Relaxed surfaces of RaNiO3 (P63/mmc)

Miller indices refer to the conventional cell with roughly a = 5.8 Å, c = 4.8 Å. A slab's termination, or an adsorbate's site, needn't be the most stable one. Unless it was free, the lattice is the bulk crystal's, which may come from another functional.

A (30-31) slab (14 Ni, 42 O and 14 Ra atoms), relaxed in r2SCAN+U with the first 27 atoms held:
70
Lattice="5.7999 0 0 2.8999 15.2594 0 0 0 27.7773" pbc="T T F"
O 1.655 3.779 11.801
O 4.145 3.779 11.801
Ra 5.8 1.197 11.912
Ni 2.9 7.417 12.308
Ra 5.8 13.638 12.703
O 4.145 11.055 12.815
O 7.455 11.055 12.815
O 2.9 13.56 12.926
Ni 2.9 9.685 13.098
O 2.9 5.81 13.27
O 1.655 8.315 13.382
O 4.145 8.315 13.382
Ra 5.8 5.732 13.493
Ni 2.9 11.953 13.889
Ra 2.9 2.914 14.284
O 1.245 0.331 14.396
O 4.555 0.331 14.396
O 5.8 2.836 14.507
Ni 2.9 14.22 14.679
O 2.9 10.346 14.851
O 4.145 12.85 14.963
O 7.455 12.85 14.963
Ra 5.8 10.268 15.074
Ni 5.8 1.229 15.47
Ra 2.9 7.449 15.865
O 1.245 4.867 15.977
O 4.555 4.867 15.977
Ra 0.037 0.111 8.118
O 5.719 15.088 8.209
O 4.106 12.971 8.255
Ni 5.516 13.492 9.204
O 4.173 1.95 9.639
O 1.655 1.954 9.657
Ra 5.806 4.553 9.747
O 2.903 4.47 9.78
Ni 2.93 0.572 9.907
O 5.71 11.939 10.134
O 7.05 14.4 10.149
O 4.528 14.533 10.283
Ra 2.83 12.045 10.411
Ni 2.91 2.859 10.703
O 1.641 6.517 11.246
O 4.161 6.518 11.246
Ra 5.772 9.213 11.232
O 2.895 9.055 11.358
Ni 2.901 5.157 11.499
O 2.936 1.247 11.682
O 5.8 7.4 16.077
Ni 5.8 3.491 16.275
O 2.9 14.851 16.415
O 1.264 2.139 16.533
O 4.536 2.139 16.533
Ra 5.801 14.969 16.664
Ni 5.8 5.78 17.063
Ra 2.899 11.976 17.39
O 4.532 9.453 17.554
O 7.067 9.453 17.554
O 5.799 12.076 17.738
Ni 5.8 8.052 17.837
O 5.8 4.183 17.993
Ra 2.9 4.093 18.061
O 4.542 6.702 18.111
O 7.057 6.702 18.111
Ni 5.799 10.329 18.637
O 5.814 14.229 19.332
Ni 5.801 12.575 19.48
O 5.8 8.747 19.551
Ra 2.9 8.778 19.686
O 4.587 11.212 19.71
O 7.011 11.212 19.71
